Relaxed structures: Au(001) on YF3(010) (β-YF3 structure)

The metal film is strained to fit the substrate, and the learned potential PET-MAD placed it. DFT then relaxed the substrate's upper half and the film's two nearest planes, with the rest of the film rigid.

The substrate's slab alone (72 F and 24 Y atoms), relaxed in r2SCAN+rVV10:
96
Lattice="0 6.3644 0 -13.0405 0 0 0 0 32.8042" pbc="T T F"
F -9.301 1.011 5.5
F -4.954 1.011 5.5
F -0.607 1.011 5.5
F -10.264 4.194 5.5
F -5.917 4.194 5.5
F -1.57 4.194 5.5
F -11.323 0.136 6.714
F -6.976 0.136 6.714
F -2.629 0.136 6.714
F -12.589 3.318 6.714
F -8.242 3.318 6.714
F -3.895 3.318 6.714
Y -10.521 2.38 6.757
Y -6.174 2.38 6.757
Y -1.827 2.38 6.757
Y -9.043 5.563 6.757
Y -4.697 5.563 6.757
Y -0.35 5.563 6.757
F -9.253 1.054 8.074
F -4.906 1.054 8.074
F -0.559 1.054 8.074
F -10.311 4.236 8.074
F -5.964 4.236 8.074
F -1.617 4.236 8.074
F -11.397 2.139 8.891
F -7.05 2.139 8.891
F -2.703 2.139 8.891
F -12.514 5.321 8.892
F -8.167 5.321 8.892
F -3.82 5.321 8.892
Y -12.759 0.831 10.19
Y -8.412 0.831 10.19
Y -4.065 0.831 10.19
F -9.072 3.042 10.198
F -4.725 3.042 10.198
F -0.378 3.042 10.198
Y -11.15 4.013 10.191
Y -6.803 4.013 10.191
Y -2.457 4.013 10.191
F -10.491 6.225 10.197
F -6.144 6.225 10.197
F -1.797 6.225 10.197
F -11.381 2.126 11.468
F -7.034 2.126 11.468
F -2.687 2.126 11.468
F -12.527 5.308 11.468
F -8.18 5.308 11.468
F -3.833 5.308 11.468
F -9.207 1.056 12.332
F -4.861 1.056 12.332
F -0.514 1.056 12.332
F -10.353 4.239 12.332
F -6.007 4.239 12.332
F -1.66 4.239 12.332
F -11.245 0.137 13.6
F -6.898 0.137 13.6
F -2.551 0.137 13.6
Y -10.586 2.349 13.607
Y -6.239 2.349 13.607
Y -1.892 2.349 13.607
F -12.664 3.32 13.6
F -8.317 3.32 13.6
F -3.971 3.32 13.6
Y -8.977 5.531 13.607
Y -4.63 5.531 13.607
Y -0.283 5.531 13.607
F -9.223 1.04 14.906
F -4.876 1.04 14.906
F -0.53 1.04 14.906
F -10.34 4.222 14.906
F -5.994 4.222 14.906
F -1.647 4.222 14.906
F -11.426 2.123 15.72
F -7.08 2.123 15.72
F -2.733 2.123 15.72
F -12.485 5.306 15.72
F -8.138 5.306 15.72
F -3.791 5.306 15.72
Y -12.694 0.795 17.037
Y -8.347 0.795 17.037
Y -4 0.795 17.037
Y -11.218 3.978 17.036
Y -6.871 3.978 17.036
Y -2.524 3.978 17.036
F -9.149 3.04 17.08
F -4.803 3.04 17.08
F -0.456 3.04 17.08
F -10.415 6.222 17.08
F -6.068 6.222 17.08
F -1.721 6.222 17.08
F -11.474 2.165 18.293
F -7.128 2.165 18.293
F -2.781 2.165 18.293
F -12.437 5.347 18.293
F -8.09 5.347 18.293
F -3.743 5.347 18.293

The strained film alone (40 Au atoms), relaxed in r2SCAN+rVV10:
40
Lattice="0 6.3644 0 -13.0405 0 0 0 0 32.8042" pbc="T T F"
Au -8.271 0.725 20.479
Au -1.75 0.725 20.479
Au -12.183 1.998 20.479
Au -5.662 1.998 20.479
Au -9.575 3.271 20.479
Au -3.054 3.271 20.479
Au -6.966 4.543 20.479
Au -0.446 4.543 20.479
Au -10.879 5.816 20.479
Au -4.358 5.816 20.479
Au -12.833 0.091 22.528
Au -6.313 0.091 22.528
Au -10.225 1.364 22.528
Au -3.705 1.364 22.528
Au -7.617 2.637 22.528
Au -1.097 2.637 22.528
Au -11.529 3.91 22.528
Au -5.009 3.91 22.528
Au -8.921 5.183 22.528
Au -2.401 5.183 22.528
Au -8.264 0.734 24.578
Au -1.743 0.734 24.578
Au -12.176 2.007 24.578
Au -5.655 2.007 24.578
Au -9.568 3.28 24.578
Au -3.047 3.28 24.578
Au -6.96 4.553 24.578
Au -0.439 4.553 24.578
Au -10.872 5.826 24.578
Au -4.351 5.826 24.578
Au -12.828 0.098 26.628
Au -6.307 0.098 26.628
Au -10.22 1.371 26.628
Au -3.699 1.371 26.628
Au -7.612 2.644 26.628
Au -1.091 2.644 26.628
Au -11.524 3.916 26.628
Au -5.003 3.916 26.628
Au -8.915 5.189 26.628
Au -2.395 5.189 26.628
